Relaxed structures from a DFT study of these cases:
- an inhibitor layer of 1,3-dimethylimidazol-2-ylidene (bound by IMe → IMe*) on amorphous Al2O3 with 7.2 OH per nm²
- a full inhibitor layer of 1,3-dimethylimidazol-2-ylidene (bound by IMe → IMe*) on amorphous Al2O3 with 7.2 OH per nm²

They can include metastable forms and reference structures, such as a clean host or a free molecule. Learned potentials proposed many of the starting structures, and made any amorphous part.

A slab (Al36H14O61), relaxed in r2SCAN+rVV10 with the first 52 atoms held:
111
Lattice="10.3634 0 0 -0.0736 10.699 0 0 0 30" pbc="T T F"
H 0.559 4.656 6
H 9.607 0.713 6.199
H 5.632 10.403 6.731
O 0.467 5.129 6.829
O 9.748 10.666 6.761
H 9.216 6.821 7.071
O 5.081 10.394 7.52
H 5.85 3.325 7.611
H 1.074 0.032 7.696
O 8.667 6.339 7.703
O 9.895 2.857 7.856
O 7.309 9.059 7.923
O 7.394 1.112 8.008
O 5.21 2.731 8.013
O 2.407 3.369 8.13
Al 9.449 4.684 8.081
Al 1.776 5.05 8.104
O 2.843 6.349 8.106
Al 8.641 10.293 8.097
O 1.708 0.529 8.281
Al 1.059 2.227 8.485
Al 5.694 1.061 8.626
O 7.882 4.029 8.639
O 9.609 8.793 8.656
Al 8.473 2.212 8.85
Al 5.698 9.097 8.78
Al 8.071 7.672 8.858
O 3.776 9.044 9.201
Al 3.864 3.176 9.336
O 0.419 4.942 9.326
O 9.387 0.712 9.424
Al 3.141 7.388 9.432
O 4.031 1.361 9.509
O 6.329 7.542 9.528
Al 2.936 10.63 9.5
O 5.972 10.427 9.972
Al 6.879 4.149 10.114
O 0.801 2.328 10.245
O 5.134 4.168 10.174
Al 10.305 8.272 10.16
O 1.593 7.613 10.329
O 9.011 7.104 10.36
O 7.605 2.534 10.503
O 2.728 4.054 10.619
Al 0.226 0.58 10.739
O 4.096 6.629 10.674
Al 0.954 4.024 10.781
O 1.936 10.629 10.955
O 7.274 5.504 11.122
Al 5.875 6.843 11.183
O 9.971 9.604 11.252
Al 4.009 4.947 11.604
Al 5.892 10.121 11.641
Al 8.891 5.934 11.7
O 10.054 4.547 11.951
Al 8.018 1.819 12.086
Al 1.985 7.266 12.085
O 9.745 1.327 12.214
O 6.376 8.448 12.192
O 4.392 10.533 12.497
O 6.893 0.554 12.574
O 2.478 5.65 12.571
O 5.235 5.971 12.622
O 0.261 7.424 12.663
Al 2.556 10.394 12.688
O 4.518 3.565 12.763
Al 10.094 9.126 12.899
O 2.734 8.532 13.064
O 7.634 3.126 13.175
O 2.315 1.426 13.323
O 8.61 5.93 13.511
O 0.883 10.226 13.529
Al 0.41 1.208 13.708
Al 3.497 2.591 13.83
Al 6.015 3.338 13.775
Al 9.676 4.362 13.809
Al 7.061 8.504 13.874
Al 5.345 0.237 14.038
O 8.813 8.637 13.975
O 0.307 2.917 14.333
Al 2.268 5.353 14.318
Al 5.126 6.143 14.328
O 5.078 1.915 14.5
O 0.548 5.515 14.527
Al 9.959 7.036 14.462
H 1.243 3.253 14.667
O 2.631 3.739 14.795
O 6.487 7.145 14.808
O 6.617 9.995 14.78
O 9.438 0.913 14.948
O 6.045 4.714 14.917
O 3.489 6.572 14.881
Al 2.842 8.337 14.936
O 3.882 9.995 14.901
Al 7.643 5.623 15.096
O 0.975 8.048 15.176
O 8.654 4.129 15.34
Al 8.059 10.641 15.635
Al 9.19 2.517 15.868
O 8.852 6.737 15.938
H 3.885 10.071 15.872
H 0.793 8.415 16.051
H 8.571 7.582 16.344
O 7.625 1.545 16.354
O 3.01 8.635 16.689
O 8.529 9.403 16.765
H 6.877 1.817 16.885
O 10.173 2.649 17.264
H 2.954 7.9 17.299
H 0.254 1.902 17.658
H 8.623 9.603 17.696
